Relaxed crystal structures

SbS2 (P-3m1), relaxed in r2SCAN+rVV10:
{"group": "P-3m1", "cell": {"a": 3.697, "c": 5.948}, "sites": [["Sb", "1a", 0, 0, 0], ["S", "2d", "1/3", "2/3", 0.2601]]}

NpS2 (P-3m1), relaxed in r2SCAN+rVV10:
{"group": "P-3m1", "cell": {"a": 4.065, "c": 5.711}, "sites": [["Np", "1a", 0, 0, 0], ["S", "2d", "1/3", "2/3", 0.234]]}

CuS2 (P-421m), relaxed in r2SCAN+rVV10:
{"group": "P-42_1m", "cell": {"a": 5.405, "c": 3.71}, "sites": [["Cu", "2a", 0, 0, 0], ["S", "4e", 0.1332, 0.6332, 0.2092]]}

PaS2 (P-3m1), relaxed in r2SCAN+rVV10:
{"group": "P-3m1", "cell": {"a": 4.11, "c": 5.8}, "sites": [["Pa", "1a", 0, 0, 0], ["S", "2d", "1/3", "2/3", 0.2375]]}

CoS2 (P42/nmc), relaxed in r2SCAN+rVV10:
{"group": "P4_2/nmc", "origin": 1, "cell": {"a": 3.506, "c": 9.377}, "sites": [["Co", "2a", 0, 0, 0], ["S", "4d", 0, 0.5, 0.1217]]}

ZrS2 (P21/m), relaxed in r2SCAN+rVV10:
{"group": "P2_1/m", "cell": {"a": 5.118, "b": 3.62, "c": 12.826, "beta": 95.31}, "sites": [["Zr", "2e", 0.3094, 0.25, 0.7578], ["Zr", "2e", 0.7625, 0.75, 0.5517], ["S", "2e", 0.7956, 0.25, 0.6958], ["S", "2e", 0.2732, 0.75, 0.5977], ["S", "2e", 0.1395, 0.75, 0.8827], ["S", "2e", 0.5417, 0.75, 0.8806]]}

PuS2 (P-3m1), relaxed in r2SCAN+rVV10:
{"group": "P-3m1", "cell": {"a": 4.032, "c": 5.682}, "sites": [["Pu", "1a", 0, 0, 0], ["S", "2d", "1/3", "2/3", 0.2359]]}
